Relaxed point defects in GeSi (F-43m)

Each is one defect in a periodic cell, named by the atoms that it adds and removes. Nearby atoms may have rearranged, and its site needn't be the most stable one. Unless it was free, the lattice is the bulk crystal's, which may come from another functional.

One interstitial Mg atom (Ge32MgSi32), relaxed in r2SCAN with the lattice free:
65
Lattice="0 0 -11.1203 11.1203 0 0 0 -11.1203 0" pbc="T T T"
Ge 2.781 -8.342 -11.115
Ge 8.271 -8.281 -11.054
Ge 5.557 -5.567 -11.116
Ge 11.117 -5.567 -11.118
Ge 2.843 -2.853 -11.054
Ge 8.332 -2.791 -11.115
Ge 5.557 -0.007 -11.118
Ge 11.117 -0.007 -11.069
Si 1.401 -9.722 -9.718
Si 6.93 -9.746 -9.713
Si 4.168 -6.955 -9.728
Si 9.736 -6.94 -9.713
Si 1.378 -4.193 -9.713
Si 6.945 -4.178 -9.728
Si 4.183 -1.388 -9.713
Si 9.712 -1.411 -9.718
Ge 5.557 -8.343 -8.34
Ge 11.117 -8.345 -8.34
Ge 2.781 -5.567 -8.34
Ge 8.333 -5.567 -8.34
Ge 5.557 -2.791 -8.34
Ge 11.117 -2.788 -8.34
Ge 2.778 -0.007 -8.34
Ge 8.335 -0.007 -8.34
Si 4.183 -9.746 -6.966
Si 9.712 -9.722 -6.961
Si 6.945 -6.955 -6.951
Si 1.378 -6.94 -6.966
Si 4.168 -4.178 -6.951
Si 9.736 -4.193 -6.966
Si 1.401 -1.411 -6.961
Si 6.93 -1.388 -6.966
Ge 2.843 -8.281 -5.626
Ge 8.332 -8.342 -5.564
Ge 5.557 -5.567 -5.564
Ge 11.117 -5.567 -5.561
Ge 8.271 -2.853 -5.626
Ge 2.781 -2.791 -5.564
Ge 5.557 -0.007 -5.561
Ge 11.117 -0.007 -5.61
Si 1.468 -9.656 -4.251
Si 9.646 -1.478 -4.251
Si 6.935 -9.722 -4.184
Si 4.183 -6.94 -4.161
Si 9.712 -6.945 -4.184
Si 1.401 -4.188 -4.184
Si 6.93 -4.193 -4.161
Si 4.178 -1.411 -4.184
Ge 5.557 -8.345 -2.78
Ge 11.117 -8.296 -2.78
Ge 2.778 -5.567 -2.78
Ge 8.335 -5.567 -2.78
Ge 5.557 -2.788 -2.78
Ge 11.117 -2.837 -2.78
Ge 2.827 -0.007 -2.78
Ge 8.286 -0.007 -2.78
Mg 11.117 -0.007 -2.78
Si 4.178 -9.722 -1.375
Si 1.401 -6.945 -1.375
Si 6.93 -6.94 -1.399
Si 4.183 -4.193 -1.399
Si 9.712 -4.188 -1.375
Si 6.935 -1.411 -1.375
Si 9.646 -9.656 -1.308
Si 1.468 -1.478 -1.308
